Relaxed structures: Im-3m Na(111) on P6/mmm AlB2(0001)

1 cell of Na(111) on 4 of AlB2(0001), with [1-10] along [11-20]; the film is strained by +1.0% and +1.0% in the plane and −0.4% along its normal. The learned potential PET-MAD placed the film on the substrate, for up to three pairs of terminations. DFT then relaxed up to 6 Å on each side of the interface, with the rest of the substrate held and the rest of the film rigid, and the same atoms of each slab alone.

The interface (Al16B32Na10), relaxed in r2SCAN+rVV10:
58
Lattice="5.9766 0 0 -2.9883 5.1759 0 0 0 35.84" pbc="T T F"
Al 0.004 0.009 6.734
Al 2.993 0.009 6.734
Al -1.49 2.597 6.734
Al 1.499 2.597 6.734
B 1.501 0.866 8.515
B 4.489 0.866 8.515
B 0.005 1.729 8.516
B 2.993 1.729 8.516
B 0.007 3.454 8.515
B 2.995 3.454 8.515
B -1.489 4.317 8.516
B 1.499 4.317 8.516
Al -0.001 0.004 10.104
Al 2.987 0.004 10.104
Al -1.496 2.592 10.104
Al 1.493 2.592 10.104
B 1.494 0.863 11.73
B 4.482 0.863 11.73
B 0 1.725 11.73
B 2.988 1.725 11.73
B 0 3.451 11.73
B 2.988 3.451 11.73
B -1.494 4.313 11.73
B 1.494 4.313 11.73
Al 0 0 13.362
Al 2.988 0 13.362
Al -1.494 2.588 13.362
Al 1.494 2.588 13.362
B 1.494 0.86 14.962
B 4.482 0.86 14.962
B 0.001 1.722 14.957
B 2.989 1.722 14.962
B 0 3.448 14.962
B 2.988 3.448 14.956
B -1.494 4.31 14.962
B 1.495 4.31 14.961
Al 1.493 2.58 16.677
Al 4.481 2.581 16.677
Al -0.001 5.168 16.69
Al 2.987 5.168 16.677
B 1.488 0.857 18.147
B 4.469 0.856 18.148
B 0.008 1.712 18.143
B 2.996 1.707 18.147
B 2.979 3.447 18.141
B -0.009 3.452 18.148
B -1.482 4.303 18.147
B 1.498 4.302 18.146
Na 1.491 2.576 20.227
Na 4.485 2.578 20.228
Na 2.987 5.17 20.227
Na -0.004 5.168 22.358
Na 2.986 3.442 23.529
Na -0.003 1.717 24.55
Na -0.003 5.169 25.785
Na 2.988 3.446 27.101
Na 0 1.724 28.073
Na 0.009 5.172 29.223

The strained slab of Im-3m Na(111) alone (Na10), relaxed in r2SCAN+rVV10:
10
Lattice="5.9766 0 0 -2.9883 5.1759 0 0 0 24" pbc="T T F"
Na 2.98 0.001 6.771
Na 2.981 3.455 8.018
Na -0.005 1.723 8.903
Na -0.006 5.172 10.249
Na 2.982 3.445 11.533
Na -0.004 1.72 12.557
Na -0.004 5.171 13.791
Na 2.987 3.448 15.107
Na 0 1.726 16.079
Na 0.008 5.174 17.229

The interface (Al16B32Na10), relaxed in r2SCAN+rVV10:
58
Lattice="5.9766 0 0 -2.9883 5.1759 0 0 0 38.4" pbc="T T F"
B 1.507 0.874 7.276
B 4.496 0.874 7.276
B 0.013 1.737 7.275
B 3.001 1.737 7.275
B 0.013 3.462 7.276
B 3.002 3.462 7.276
B -1.481 4.325 7.275
B 1.507 4.325 7.275
Al 0.012 0.01 8.78
Al 3 0.01 8.78
Al -1.482 2.598 8.78
Al 1.506 2.598 8.78
B 1.503 0.863 10.524
B 4.491 0.863 10.524
B 0.008 1.726 10.525
B 2.996 1.726 10.525
B 0.009 3.451 10.524
B 2.997 3.451 10.524
B -1.486 4.314 10.525
B 1.502 4.314 10.525
Al 0 0 12.124
Al 2.988 0 12.124
Al -1.494 2.588 12.124
Al 1.494 2.588 12.124
B 1.494 0.863 13.757
B 4.482 0.863 13.757
B 0 1.725 13.757
B 2.988 1.725 13.757
B 0 3.451 13.757
B 2.988 3.451 13.757
B -1.494 4.313 13.757
B 1.494 4.313 13.757
Al -0.001 0.001 15.405
Al 2.987 0 15.404
Al 1.492 2.587 15.405
Al 4.481 2.588 15.427
B 1.492 0.863 16.995
B 4.48 0.867 17.018
B -0.002 1.726 17.018
B 2.99 1.726 17.018
B -0.005 3.449 17.019
B 2.989 3.45 17.019
B -1.495 4.311 17.018
B 1.494 4.313 16.993
Al 1.491 2.598 18.682
Al 0.007 5.173 18.68
Al 2.977 5.174 18.682
Al 4.478 2.593 18.899
Na 1.496 0.859 21.225
Na 1.499 4.309 21.386
Na -1.486 2.581 22.715
Na 1.506 0.851 24.433
Na 1.502 4.304 25.121
Na -1.486 2.577 26.592
Na 1.503 0.853 27.826
Na 1.506 4.306 29.143
Na -1.482 2.584 30.114
Na 1.515 0.856 31.264
